Relaxed point defects in PAsIn2 (I-42d)

Each is one defect in a periodic cell, named by the atoms that it adds and removes. Nearby atoms may have rearranged, and its site needn't be the most stable one. Unless it was free, the lattice is the bulk crystal's, which may come from another functional.

One P vacancy (As12In24P11, charge -3), relaxed in r2SCAN+rVV10:
47
Lattice="2.9917 -8.975 -5.9793 2.9917 8.975 -5.9793 8.975 -2.9917 5.9793" pbc="T T T"
P 5.906 -2.878 -9.049
In 4.513 -4.441 -7.538
In 7.513 -1.616 -7.506
In 4.474 1.598 -7.493
P 2.998 -3.038 -5.975
As 5.999 -0.014 -6.017
As 5.88 -6.062 -5.929
P 8.982 -3.021 -5.943
In 4.215 -7.999 -4.711
In 13.698 -3.953 -4.661
In 7.519 -4.568 -4.496
In 4.445 -1.516 -4.516
In 10.414 -1.461 -4.455
In 7.51 1.513 -4.495
In 4.41 4.617 -4.523
P 3.07 -6.111 -3.075
P 3.061 0.036 -3.063
As 6.025 -8.996 -2.972
P 8.989 -6.023 -2.966
As 5.994 -3.015 -2.985
P 8.966 0.064 -2.969
As 5.961 3.057 -3.019
P 8.945 5.936 -3.043
As 11.897 -2.984 -2.916
In 7.563 -7.531 -1.454
In 4.411 -4.574 -1.53
In 7.475 -1.418 -1.485
In 4.466 1.497 -1.509
In 10.476 1.552 -1.485
In 7.518 4.515 -1.465
In 10.445 -4.561 -1.434
In 1.287 -0.851 -1.369
As 2.871 -2.845 -0.148
As 9.13 -9.146 -0.025
P 5.988 -6.019 -0.041
As 8.947 -2.979 0.043
P 5.976 0.034 -0.004
P 11.965 0.055 -0.011
As 9.058 3.081 0.132
In 10.531 -7.536 1.547
In 7.4 -4.566 1.512
In 4.519 -1.532 1.461
In 10.542 -1.428 1.516
In 7.487 1.456 1.533
As 9.078 -5.891 3.051
As 8.899 -0.132 3.122
In 7.708 -2.186 4.682

One P vacancy (As12In24P11, charge +1), relaxed in r2SCAN+rVV10:
47
Lattice="2.9917 -8.975 -5.9793 2.9917 8.975 -5.9793 8.975 -2.9917 5.9793" pbc="T T T"
P 5.986 -2.936 -9.024
As 8.946 -0.052 -8.98
P 5.934 2.97 -8.991
In 4.465 -4.377 -7.532
In 4.469 1.55 -7.453
In 7.454 -1.581 -7.44
As 5.927 -5.992 -6.027
P 8.957 -3.024 -5.975
As 5.954 -0.009 -5.953
As 11.985 -0.039 -5.985
P 2.997 3.002 -5.975
P 8.968 2.98 -5.985
As 5.983 6.006 -5.95
In 13.627 -4.351 -4.593
In 4.381 -7.518 -4.516
In 7.507 -4.515 -4.483
In 4.393 -1.511 -4.456
In 10.383 -1.497 -4.486
In 7.535 1.49 -4.485
In 4.431 4.488 -4.469
P 8.969 -5.993 -3.002
As 5.978 -2.994 -2.987
As 11.993 -2.972 -3.034
P 2.965 0.011 -2.955
P 8.972 0.006 -2.996
As 5.986 2.987 -2.983
As 11.961 3.005 -2.971
P 9.023 5.961 -2.942
In 7.468 -7.429 -1.535
In 4.48 -4.568 -1.533
In 10.485 -4.553 -1.535
In 7.489 -1.432 -1.499
In 4.496 1.433 -1.488
In 10.466 1.426 -1.495
In 7.484 4.531 -1.483
In 10.583 -10.656 -1.375
In 1.454 -1.4 -1.45
P 11.959 -5.969 -0.016
As 8.999 -2.99 -0.03
P 6.013 0.013 0.002
As 9.024 3.011 0.02
In 10.529 -7.464 1.476
In 7.429 -4.487 1.472
In 4.611 -1.491 1.518
In 10.548 -1.494 1.483
In 7.439 1.483 1.535
As 8.987 -0.061 3.029

One P vacancy (As12In24P11, charge -1), relaxed in r2SCAN+rVV10:
47
Lattice="2.9917 -8.975 -5.9793 2.9917 8.975 -5.9793 8.975 -2.9917 5.9793" pbc="T T T"
P 5.866 -2.811 -9.188
In 4.462 -4.355 -7.615
In 7.431 -1.577 -7.55
In 4.489 1.554 -7.537
As 6.013 -5.868 -6.068
P 2.994 -2.99 -5.985
P 8.98 -2.969 -6.03
As 5.97 -0.008 -6.002
As 12.008 0.027 -5.9
In 4.534 -7.764 -4.9
In 13.409 -4.18 -4.865
In 7.583 -4.471 -4.505
In 4.423 -1.502 -4.481
In 10.359 -1.445 -4.47
In 7.526 1.504 -4.512
In 4.368 4.546 -4.527
P 3.077 -6.166 -3.17
As 5.954 3.025 -3.057
As 5.995 -8.992 -3.015
P 8.981 -5.999 -2.988
As 6.004 -2.999 -2.995
As 11.911 -2.988 -3.014
P 3.029 0.031 -2.983
P 8.941 0.045 -2.968
P 9.005 5.92 -2.927
In 4.501 -4.664 -1.603
In 7.5 -7.45 -1.496
In 10.459 -4.55 -1.481
In 7.462 -1.42 -1.462
In 4.522 1.487 -1.509
In 10.489 1.489 -1.505
In 7.465 4.471 -1.489
In 10.435 -10.941 -1.058
In 1.586 -1.022 -1.107
As 3.015 -3.031 -0.051
P 6.022 -5.991 0.016
As 8.974 -2.983 0.017
P 5.943 -0.018 0.032
P 11.958 -0.01 -0.028
As 8.901 2.883 0.06
In 4.562 -1.589 1.542
In 10.526 -1.471 1.537
In 10.57 -7.435 1.6
In 7.482 -4.527 1.562
In 7.407 1.342 1.626
As 9.122 -5.809 3.208
As 8.898 -0.213 3.21

One P vacancy (As12In24P11, charge +2, atomic moments summing to 0.4 μB), relaxed in r2SCAN+rVV10:
47
Lattice="2.9917 -8.975 -5.9793 2.9917 8.975 -5.9793 8.975 -2.9917 5.9793" pbc="T T T"
P 6.01 -2.988 -8.961
P 5.936 3.017 -8.954
As 8.992 -0.064 -8.941
In 4.462 -4.398 -7.48
In 7.452 -1.56 -7.418
In 4.505 1.552 -7.433
As 5.991 -5.977 -6.039
P 8.96 -3.011 -5.973
As 11.974 -0.033 -5.961
P 3.003 2.992 -5.98
As 5.981 0.007 -5.941
As 5.957 5.999 -5.943
In 7.531 -4.499 -4.47
In 4.422 -1.513 -4.477
In 10.366 -1.501 -4.488
In 7.558 1.509 -4.475
In 4.419 4.462 -4.468
In 13.379 -4.612 -4.354
In 4.615 -7.3 -4.294
P 8.98 -5.998 -3.005
As 5.976 -2.999 -2.99
As 11.963 -2.94 -2.983
P 2.997 0.024 -2.997
P 8.975 0.004 -2.997
As 5.988 2.987 -2.99
As 11.923 2.974 -3.015
P 8.966 5.941 -3.005
In 10.412 -10.488 -1.591
In 1.572 -1.531 -1.623
In 7.498 -7.413 -1.499
In 10.462 -4.558 -1.514
In 4.484 -4.535 -1.493
In 7.488 -1.438 -1.519
In 4.521 1.413 -1.499
In 10.48 1.395 -1.496
In 7.449 4.554 -1.493
P 5.978 -5.992 -0.019
P 11.962 -5.966 -0.014
As 8.984 -2.988 -0.029
P 6.012 -0.006 -0.014
As 8.972 2.975 -0.041
In 7.418 -4.484 1.446
In 10.541 -7.459 1.465
In 4.588 -1.484 1.474
In 10.546 -1.508 1.459
In 7.417 1.479 1.505
As 9.016 -0.019 2.979

One P vacancy (As12In24P11, charge -2, atomic moments summing to 0.6 μB), relaxed in r2SCAN+rVV10:
47
Lattice="2.9917 -8.975 -5.9793 2.9917 8.975 -5.9793 8.975 -2.9917 5.9793" pbc="T T T"
P 5.951 -2.938 -8.965
P 6.016 2.924 -8.989
As 9.005 -0.046 -8.927
In 4.51 -4.466 -7.488
In 4.464 1.604 -7.454
In 7.521 -1.626 -7.443
P 2.99 -3.037 -5.979
As 5.987 -0.01 -5.991
P 3.002 3.067 -5.977
As 5.826 -6.139 -5.899
P 8.97 -3.058 -5.911
In 4.132 -7.933 -4.536
In 7.47 -4.601 -4.48
In 13.822 -4.031 -4.517
In 4.422 -1.517 -4.504
In 10.429 -1.493 -4.462
In 7.514 1.51 -4.483
In 4.437 4.606 -4.492
P 8.982 -6.021 -2.967
As 5.984 -3.001 -2.982
P 3.017 0.025 -3.046
P 8.99 0.052 -2.984
As 5.973 3.046 -2.99
As 11.936 -2.981 -2.92
In 7.562 -7.535 -1.466
In 10.458 -4.561 -1.459
In 4.408 -4.52 -1.508
In 7.496 -1.416 -1.503
In 1.179 -0.998 -1.517
In 4.448 1.478 -1.502
In 10.469 1.536 -1.479
In 7.529 4.544 -1.463
As 9.149 -9.202 -0.062
P 5.966 -6.022 -0.059
As 2.835 -2.8 -0.124
As 8.96 -2.982 0.024
P 6.008 0.056 -0.024
As 9.127 3.155 0.116
In 4.534 -1.482 1.443
In 10.534 -7.562 1.494
In 7.376 -4.554 1.468
In 10.558 -1.431 1.485
In 7.498 1.535 1.487
P 5.952 -3.019 2.918
As 9.019 -5.964 2.961
As 8.939 -0.056 3.03
In 7.791 -2.048 4.495

One P vacancy (As12In24P11, charge -4, atomic moments summing to 0.6 μB), relaxed in r2SCAN+rVV10:
47
Lattice="2.9917 -8.975 -5.9793 2.9917 8.975 -5.9793 8.975 -2.9917 5.9793" pbc="T T T"
P 5.926 -2.929 -9.021
In 4.542 -4.466 -7.507
In 7.522 -1.598 -7.527
In 4.462 1.586 -7.514
P 3.008 -3.037 -5.976
P 9.007 -2.991 -5.965
As 5.993 -0.015 -6.019
As 5.917 -6.071 -5.907
In 4.1 -7.924 -4.795
In 13.835 -4.054 -4.761
In 7.549 -4.543 -4.522
In 4.427 -1.498 -4.498
In 10.451 -1.462 -4.457
In 7.516 1.501 -4.497
In 4.423 4.577 -4.511
P 3.053 -6.079 -3.061
As 5.961 -8.944 -3.031
P 8.982 -6.009 -2.967
As 5.996 -3.02 -2.995
As 11.97 -3.035 -2.996
P 3.003 -0.014 -3.007
P 8.966 0.036 -2.971
As 5.974 3.029 -3.003
In 7.506 -7.506 -1.478
In 4.416 -4.575 -1.512
In 10.482 -4.551 -1.468
In 7.471 -1.435 -1.48
In 4.453 1.465 -1.508
In 10.457 1.535 -1.482
In 7.541 4.54 -1.488
In 10.763 -11.019 -1.221
In 1.204 -0.944 -1.244
As 2.903 -2.899 -0.116
As 9.079 -9.07 -0.038
P 5.986 -5.999 -0.018
As 8.963 -2.994 0.035
P 5.961 0.006 -0.001
P 11.955 0.032 -0.007
As 9.034 3.074 0.113
In 10.511 -7.515 1.546
In 7.395 -4.537 1.536
In 4.503 -1.542 1.494
In 10.54 -1.448 1.54
In 7.462 1.47 1.505
P 6.002 -2.973 2.979
As 9.056 -5.902 3.059
As 8.906 -0.081 3.088

One As vacancy (As11In24P12, charge +3), relaxed in r2SCAN+rVV10:
47
Lattice="2.9917 -8.975 -5.9793 2.9917 8.975 -5.9793 8.975 -2.9917 5.9793" pbc="T T T"
P 5.959 -3.028 -9.002
In 7.76 -1.84 -7.757
In 4.207 1.83 -7.785
In 4.511 -4.482 -7.48
As 5.981 -6.011 -5.982
P 2.982 2.979 -5.953
P 8.969 -3.023 -5.931
In 4.39 -7.492 -4.528
In 7.525 -4.556 -4.481
In 13.564 -4.485 -4.536
In 10.432 -1.488 -4.521
In 4.456 4.503 -4.549
In 4.147 -1.793 -4.214
In 7.832 1.784 -4.189
As 5.978 -8.915 -2.992
P 8.976 -5.99 -2.98
P 3.034 -5.949 -3.014
As 11.955 -3.06 -3.018
As 6.038 -3.002 -2.974
P 2.984 0.036 -2.996
P 9.01 -0.042 -2.966
As 5.93 3.003 -2.966
P 8.947 5.982 -2.99
In 10.466 -10.544 -1.531
In 7.521 -7.424 -1.471
In 4.474 -4.517 -1.456
In 10.417 -4.537 -1.48
In 1.469 -1.42 -1.509
In 7.455 -1.391 -1.451
In 4.495 1.397 -1.454
In 10.483 1.467 -1.474
In 7.505 4.541 -1.473
P 11.967 -6 -0.071
As 8.996 -8.994 -0.018
P 6.009 -5.963 -0.032
As 8.951 -2.982 -0.012
As 2.991 -2.942 -0.012
P 5.988 0.019 0.035
As 8.972 2.982 0.019
In 10.517 -7.471 1.46
In 7.421 -4.453 1.509
In 4.558 -1.483 1.501
In 10.488 -1.511 1.484
In 7.427 1.5 1.526
As 8.977 -5.984 2.969
As 8.979 -0.009 2.984
P 8.965 -2.984 5.946

One As vacancy (As11In24P12, charge -3), relaxed in r2SCAN+rVV10:
47
Lattice="2.9917 -8.975 -5.9793 2.9917 8.975 -5.9793 8.975 -2.9917 5.9793" pbc="T T T"
P 6.057 -2.893 -8.916
P 5.931 2.859 -8.855
In 4.504 -4.311 -7.457
In 7.228 -0.979 -7.33
In 4.751 0.949 -7.254
P 8.839 -2.848 -6.103
As 5.989 -5.931 -5.981
P 3.152 2.836 -5.978
P 8.881 2.906 -5.964
As 5.976 5.944 -5.971
P 14.925 -2.98 -5.947
P 3.075 -2.9 -5.875
In 7.328 0.94 -4.772
In 4.599 -0.92 -4.722
In 4.443 -7.444 -4.467
In 13.492 -4.548 -4.477
In 7.522 -4.354 -4.499
In 10.367 -1.522 -4.512
In 4.42 4.443 -4.404
As 5.878 -2.858 -3.088
As 6.08 2.856 -3.101
As 6.054 -8.963 -3.047
P 8.963 -5.914 -3.025
As 11.94 -3.018 -3.024
P 9.007 -0.019 -2.965
As 11.983 2.947 -2.966
P 8.979 5.961 -2.988
P 2.932 0.019 -2.919
In 4.508 -4.559 -1.556
In 10.455 -10.516 -1.486
In 7.466 -7.352 -1.526
In 10.503 -4.578 -1.464
In 7.507 -1.492 -1.525
In 10.569 1.3 -1.46
In 4.486 1.477 -1.517
In 7.372 4.549 -1.538
In 1.473 -1.433 -1.446
As 8.98 2.963 -0.063
As 8.971 -8.929 0.006
As 8.964 -3.032 0.049
P 6.006 -0.008 -0.035
In 10.625 -7.508 1.539
In 7.368 -4.59 1.493
In 4.58 -1.517 1.453
In 10.538 -1.466 1.527
In 7.398 1.521 1.475
As 8.97 0.063 3.013

One As vacancy (As11In24P12, charge +1), relaxed in r2SCAN+rVV10:
47
Lattice="2.9917 -8.975 -5.9793 2.9917 8.975 -5.9793 8.975 -2.9917 5.9793" pbc="T T T"
P 5.99 -2.948 -8.921
As 8.94 0.007 -8.924
P 5.993 2.93 -8.923
In 4.485 -4.427 -7.485
In 7.43 -1.49 -7.371
In 4.558 1.471 -7.361
As 5.984 -5.976 -5.979
P 3.034 -2.974 -5.976
P 3 2.977 -5.971
P 8.924 2.98 -6.033
P 8.973 -2.974 -5.949
In 4.535 -1.386 -4.615
In 7.475 1.451 -4.56
In 4.432 -7.482 -4.494
In 7.549 -4.493 -4.473
In 13.554 -4.486 -4.509
In 10.459 -1.492 -4.466
In 4.415 4.52 -4.483
P 3.037 0.02 -3.062
P 8.978 -5.987 -2.988
As 5.99 -2.939 -3.045
P 8.932 -0.038 -3.024
As 5.937 2.958 -3.018
P 8.969 5.979 -2.988
As 12.016 -3.016 -2.947
In 1.528 -1.427 -1.552
In 10.477 -10.539 -1.496
In 7.49 -7.413 -1.498
In 10.469 -4.566 -1.488
In 4.466 -4.506 -1.543
In 7.459 -1.441 -1.468
In 4.465 1.419 -1.478
In 10.459 1.418 -1.547
In 7.468 4.536 -1.533
As 9.002 -8.961 0.001
As 2.983 -2.973 -0.012
As 8.949 -3.021 0.002
P 0.034 -0.004 -0.039
P 5.952 -0.008 0.023
As 8.973 2.982 -0.006
In 10.566 -7.49 1.531
In 7.375 -4.521 1.495
In 4.523 -1.511 1.525
In 10.504 -1.495 1.49
In 7.408 1.491 1.492
As 8.977 -5.991 2.972
As 8.968 0.002 2.985

One As vacancy (As11In24P12, charge -1), relaxed in r2SCAN+rVV10:
47
Lattice="2.9917 -8.975 -5.9793 2.9917 8.975 -5.9793 8.975 -2.9917 5.9793" pbc="T T T"
P 5.982 0.002 -11.951
P 5.912 2.789 -8.757
P 6.119 -2.812 -8.744
In 4.506 -4.361 -7.464
In 7.574 -1.173 -7.088
In 4.453 1.202 -7.027
As 5.969 -5.994 -5.993
P 9.01 -3.039 -6.013
As 5.976 5.983 -5.984
As 11.93 -0.002 -5.947
P 3.008 3.04 -5.875
In 7.615 1.136 -4.96
In 4.347 -1.103 -4.914
In 7.487 -4.428 -4.506
In 4.409 -7.474 -4.44
In 13.595 -4.514 -4.418
In 10.432 -1.585 -4.438
In 4.461 4.541 -4.349
As 5.852 -2.794 -3.225
As 6.078 2.786 -3.189
As 6.025 -8.958 -2.991
P 8.953 -5.945 -3.049
P 2.943 0.016 -3.027
P 8.977 -0.018 -3.034
As 11.972 2.973 -2.991
As 12.011 -3.041 -2.921
In 4.471 -4.48 -1.626
In 7.435 -1.452 -1.577
In 4.481 1.434 -1.557
In 7.48 4.436 -1.605
In 10.439 -10.53 -1.462
In 7.512 -7.365 -1.527
In 10.46 -4.619 -1.491
In 1.493 -1.427 -1.497
In 10.481 1.395 -1.506
P 5.993 -5.906 -0.1
As 8.969 -2.976 -0.045
P 5.971 -0.005 -0.031
As 9.015 2.989 0.019
P 11.924 -6.046 0.058
In 7.435 -4.496 1.463
In 4.559 -1.509 1.481
In 10.462 -1.437 1.529
In 7.393 1.505 1.461
In 10.548 -7.609 1.615
P 5.998 -3.007 2.974
As 8.926 0.054 3.03

One As vacancy (As11In24P12, charge -2, atomic moments summing to 0.5 μB), relaxed in r2SCAN+rVV10:
47
Lattice="2.9917 -8.975 -5.9793 2.9917 8.975 -5.9793 8.975 -2.9917 5.9793" pbc="T T T"
As 8.945 -0.055 -8.884
P 6.083 -2.856 -8.776
P 5.932 2.826 -8.786
In 4.487 -4.395 -7.478
In 7.393 -1.277 -6.985
In 4.634 1.28 -6.893
As 5.967 -6.01 -5.984
P 9.031 -3.04 -5.961
As 11.927 -0.026 -5.939
P 2.986 3.065 -5.913
In 7.418 1.247 -5.059
In 4.476 -1.183 -5.009
In 7.509 -4.457 -4.494
In 4.426 -7.498 -4.414
In 13.571 -4.488 -4.398
In 10.428 -1.569 -4.381
In 4.426 4.539 -4.371
As 5.878 -2.819 -3.214
P 3.009 -0.03 -3.091
P 8.9 0.056 -3.112
As 6.06 2.85 -3.145
P 8.964 -5.979 -3.031
As 12.082 -2.961 -2.838
In 4.503 -4.481 -1.625
In 7.448 -1.421 -1.599
In 4.472 1.434 -1.572
In 7.464 4.472 -1.567
In 10.445 -10.547 -1.456
In 7.491 -7.403 -1.52
In 10.487 -4.596 -1.514
In 1.529 -1.421 -1.519
In 10.439 1.406 -1.545
P 6.017 -5.895 -0.098
As 8.983 -2.957 -0.068
P 11.912 -6.065 0.032
As 2.996 -3.001 -0.007
P 0.016 -0.011 0.007
P 5.959 -0.009 -0.03
As 9.014 3.003 0.023
In 7.449 -4.476 1.446
In 4.531 -1.493 1.507
In 10.511 -1.456 1.507
In 7.402 1.493 1.453
In 10.55 -7.604 1.592
As 8.986 -5.991 2.978
P 5.997 -3.008 2.973
As 8.934 0.011 3.009

One As vacancy (As11In24P12, charge -4, atomic moments summing to 0.5 μB), relaxed in r2SCAN+rVV10:
47
Lattice="2.9917 -8.975 -5.9793 2.9917 8.975 -5.9793 8.975 -2.9917 5.9793" pbc="T T T"
As 8.975 -0.042 -8.955
P 6.038 -2.908 -8.915
P 5.939 2.914 -8.895
In 4.489 -4.332 -7.462
In 7.137 -1.094 -7.187
In 4.841 1.1 -7.158
P 8.884 -2.905 -6.061
As 5.982 -5.959 -5.981
P 14.939 -2.994 -5.953
As 11.949 0.021 -5.963
P 3.097 2.904 -5.988
P 8.911 2.904 -5.951
As 5.985 5.942 -5.976
P 3.058 -2.903 -5.905
In 7.223 0.999 -4.855
In 4.725 -0.995 -4.818
In 7.534 -4.398 -4.489
In 10.359 -1.535 -4.468
In 4.44 -7.462 -4.445
In 13.486 -4.516 -4.447
In 4.4 4.459 -4.414
As 5.896 -2.904 -3.076
As 6.07 2.886 -3.099
P 8.975 -5.947 -3.013
As 12.001 -2.945 -2.963
P 2.991 -0.024 -2.986
P 8.947 0.028 -3.014
As 11.977 2.961 -2.971
P 8.975 5.964 -2.997
In 10.45 -10.53 -1.477
In 7.456 -7.388 -1.523
In 4.537 -4.578 -1.541
In 10.522 -4.553 -1.494
In 7.504 -1.476 -1.548
In 1.505 -1.424 -1.476
In 10.513 1.323 -1.482
In 4.481 1.471 -1.545
In 7.38 4.545 -1.527
As 8.978 -3.007 0.025
P 5.995 -0.008 -0.037
As 8.981 2.986 -0.042
In 10.612 -7.485 1.506
In 7.387 -4.563 1.472
In 4.549 -1.49 1.475
In 10.568 -1.475 1.52
In 7.405 1.508 1.468
As 8.968 0.031 3.008

One In vacancy (As12In23P12, charge -3), relaxed in r2SCAN+rVV10:
47
Lattice="2.9917 -8.975 -5.9793 2.9917 8.975 -5.9793 8.975 -2.9917 5.9793" pbc="T T T"
P 5.982 -2.976 -8.958
In 7.596 -1.474 -7.594
In 4.564 1.658 -7.555
In 4.609 -4.493 -7.385
P 3.001 -3.016 -5.982
P 8.965 -2.984 -5.999
As 5.983 -0.011 -6.031
P 2.996 2.987 -5.981
P 3.174 -8.807 -5.81
As 5.761 -6.186 -5.745
In 7.47 -4.561 -4.606
In 13.627 -4.41 -4.555
In 4.425 -1.487 -4.486
In 10.438 -1.504 -4.509
In 7.528 1.495 -4.518
In 4.431 4.527 -4.491
As 5.783 -8.777 -3.248
P 3.143 -6.144 -3.162
P 8.941 -5.985 -3.001
As 5.983 -3.027 -3.005
As 11.998 -2.994 -2.99
P 2.994 -0.003 -2.961
P 8.974 -0.005 -3.003
As 5.968 2.978 -2.984
In 7.398 -7.54 -1.601
In 4.379 -4.617 -1.575
In 10.485 -4.581 -1.517
In 7.446 -1.432 -1.503
In 10.476 1.449 -1.501
In 7.488 4.559 -1.507
In 10.551 -10.628 -1.399
In 1.414 -1.366 -1.41
In 4.39 1.53 -1.389
P 5.975 -5.999 -0.059
As 8.997 -8.961 -0.026
As 3.02 -2.969 -0.013
As 8.979 -2.998 -0.014
P 5.961 0 0.004
As 8.984 3.004 0.02
In 7.39 -4.516 1.47
In 10.533 -1.491 1.523
In 7.412 1.484 1.515
In 10.605 -7.553 1.565
In 4.486 -1.426 1.599
As 8.996 -5.975 2.974
P 6.006 -2.983 2.983
As 8.978 0.006 3.036

One In vacancy (As12In23P12, charge -2, atomic moments summing to 0.6 μB), relaxed in r2SCAN+rVV10:
47
Lattice="2.9917 -8.975 -5.9793 2.9917 8.975 -5.9793 8.975 -2.9917 5.9793" pbc="T T T"
P 5.965 -2.993 -8.956
In 7.543 -1.486 -7.58
In 4.545 1.633 -7.536
In 4.604 -4.513 -7.377
P 3.007 -3.016 -5.983
P 8.967 -2.979 -6.011
As 5.974 -0.013 -6.013
P 2.995 2.994 -5.981
P 3.174 -8.807 -5.794
As 5.753 -6.212 -5.706
In 7.468 -4.556 -4.62
In 13.617 -4.418 -4.56
In 4.417 -1.493 -4.47
In 10.43 -1.506 -4.508
In 7.526 1.493 -4.51
In 4.43 4.521 -4.485
As 5.823 -8.807 -3.2
P 3.118 -6.124 -3.121
P 8.954 -5.969 -3.011
As 5.994 -3.023 -3.007
As 11.996 -2.998 -2.997
P 2.994 0.002 -2.956
P 8.977 -0.004 -3.006
As 5.962 2.975 -2.982
In 7.416 -7.482 -1.592
In 4.414 -4.604 -1.57
In 10.488 -4.572 -1.518
In 7.461 -1.436 -1.512
In 10.472 1.446 -1.503
In 7.482 4.558 -1.519
In 10.563 -10.629 -1.415
In 1.41 -1.355 -1.422
In 4.383 1.537 -1.388
As 8.988 -8.977 -0.041
P 5.976 -5.992 -0.039
As 3.001 -2.974 -0.026
As 8.987 -2.994 -0.011
P 5.975 0.01 -0.01
As 8.98 3.006 0.013
In 10.594 -7.548 1.519
In 7.404 -4.505 1.467
In 10.541 -1.49 1.52
In 4.51 -1.441 1.524
In 7.419 1.488 1.512
As 9.001 -5.982 2.978
P 5.999 -2.973 2.983
As 8.983 0.005 3.034

One interstitial P atom (As12In24P13, charge +1), loosely relaxed in r2SCAN+rVV10:
49
Lattice="2.9917 -8.975 -5.9793 2.9917 8.975 -5.9793 8.975 -2.9917 5.9793" pbc="T T T"
P 5.904 -3.083 -9.051
In 7.469 -1.563 -7.559
In 4.453 -4.448 -7.449
In 4.502 1.69 -7.439
P 8.955 -3.009 -6.051
P 2.991 -8.924 -5.968
As 5.991 -5.973 -5.979
As 5.913 -0.032 -6.046
P 2.929 3.078 -5.822
In 10.372 -1.502 -4.551
In 7.519 1.448 -4.575
In 4.445 -7.459 -4.485
In 7.563 -4.483 -4.509
In 4.385 -1.495 -4.464
In 13.44 -4.195 -4.388
In 4.834 4.442 -4.413
P 8.886 -0.074 -3.073
As 6 -8.968 -3.011
P 3.01 -5.954 -3.011
P 8.96 -5.972 -2.992
As 6.013 -2.978 -3.037
As 11.861 -2.856 -2.868
P 2.931 -0.082 -2.924
As 6.089 2.849 -2.87
In 10.394 1.399 -1.735
In 4.562 -4.554 -1.557
In 10.474 -10.513 -1.509
In 7.478 -7.414 -1.495
In 10.43 -4.569 -1.47
In 7.453 -1.451 -1.473
In 4.415 1.366 -1.46
In 7.531 4.579 -1.502
In 1.406 -1.541 -1.386
As 8.969 -8.98 -0.014
P 5.981 -5.993 -0.012
P 11.96 -5.976 -0.012
As 3.131 -2.978 -0.034
As 8.966 -2.986 0.007
P 6 0.017 0.001
As 9.006 2.992 0.073
P 11.27 2.165 0.825
In 10.553 -7.493 1.451
In 7.412 -4.492 1.474
In 4.613 -1.466 1.509
In 7.396 1.505 1.516
In 10.511 -1.553 1.571
As 8.991 -6.002 2.932
P 6.013 -2.993 2.978
As 8.961 0.005 2.985

One interstitial P atom (As12In24P13, charge +3), relaxed in r2SCAN+rVV10:
49
Lattice="2.9917 -8.975 -5.9793 2.9917 8.975 -5.9793 8.975 -2.9917 5.9793" pbc="T T T"
P 5.897 -3.092 -9.116
In 7.506 -1.519 -7.467
In 4.535 1.566 -7.523
In 4.492 -4.415 -7.301
P 8.983 -3.007 -6.008
As 5.939 -0.009 -5.984
As 6.029 -5.979 -5.936
In 10.421 -1.47 -4.553
In 4.438 -7.446 -4.464
In 7.559 -4.453 -4.467
In 13.537 -4.267 -4.501
In 4.429 -1.512 -4.451
In 7.576 1.479 -4.543
In 4.716 4.493 -4.477
P 8.961 -0.033 -3.051
As 5.981 -8.991 -3.023
P 8.947 -5.967 -2.986
P 3 -5.942 -2.995
As 6.012 -2.975 -2.996
As 11.919 -2.932 -2.967
P 3.024 -0.021 -2.961
As 6.073 2.929 -2.944
In 10.478 1.45 -1.703
In 7.492 4.643 -1.573
In 10.439 -10.528 -1.47
In 7.449 -7.414 -1.513
In 10.465 -4.567 -1.515
In 4.537 -4.545 -1.524
In 1.503 -1.436 -1.487
In 7.479 -1.406 -1.51
In 4.469 1.449 -1.486
As 3.069 -2.952 -0.056
As 8.953 -3.007 -0.064
As 8.989 -8.925 -0.031
P 5.986 -5.984 -0.023
P 11.951 -5.934 0.019
P 5.977 0.005 -0.038
P 0.06 0.077 -0.046
As 9.052 2.964 0.044
P 11.882 0.123 0.141
In 7.432 -4.505 1.445
In 10.555 -7.471 1.478
In 10.52 -1.684 1.503
In 4.583 -1.478 1.482
In 7.285 1.526 1.474
P 10.57 1.508 1.464
As 9.025 -5.944 2.941
P 6.053 -2.969 2.939
As 9.043 0.084 2.914

One interstitial P atom (As12In24P13, charge -1), loosely relaxed in r2SCAN+rVV10:
49
Lattice="2.9917 -8.975 -5.9793 2.9917 8.975 -5.9793 8.975 -2.9917 5.9793" pbc="T T T"
P 6.039 -3.06 -8.843
In 4.51 -4.488 -7.39
In 7.567 -1.582 -7.438
In 4.518 1.598 -7.449
As 6.055 0.014 -6.006
P 3.032 3.061 -5.987
As 5.999 -6.057 -5.912
P 3.01 -3.03 -5.95
P 8.993 -3.004 -5.884
P 14.389 -2.438 -5.166
In 4.516 -1.51 -4.547
In 7.575 1.512 -4.464
In 4.447 4.544 -4.485
In 7.539 -4.513 -4.421
In 10.485 -1.493 -4.445
In 4.539 -7.53 -4.275
In 13.455 -4.463 -4.055
P 8.743 5.952 -3.207
P 3.134 0.075 -3.123
As 6.013 -2.965 -2.954
P 9.053 0.062 -2.974
As 6.032 3.057 -2.988
As 6.12 -9.041 -2.923
P 8.976 -5.999 -2.942
P 3.072 -5.941 -2.89
As 11.788 -2.973 -2.705
In 1.609 -1.471 -1.872
In 7.551 -1.39 -1.507
In 4.538 1.488 -1.523
In 10.546 1.564 -1.486
In 7.545 -7.448 -1.406
In 4.488 -4.468 -1.418
In 7.509 4.615 -1.44
In 10.338 -4.589 -1.306
P 11.435 5.279 -0.968
As 9.064 -9.151 -0.134
As 2.886 -2.898 -0.099
P 5.98 -5.994 -0.035
P 6.037 0.06 -0.04
As 8.896 -2.961 0.127
As 9.078 3.132 0.066
In 4.486 -1.439 1.312
In 10.618 -7.714 1.386
In 7.453 1.608 1.442
In 7.355 -4.552 1.547
In 10.58 -1.438 1.454
As 9.05 -6.147 2.755
As 9.026 0.087 2.911
In 7.448 -1.631 4.031
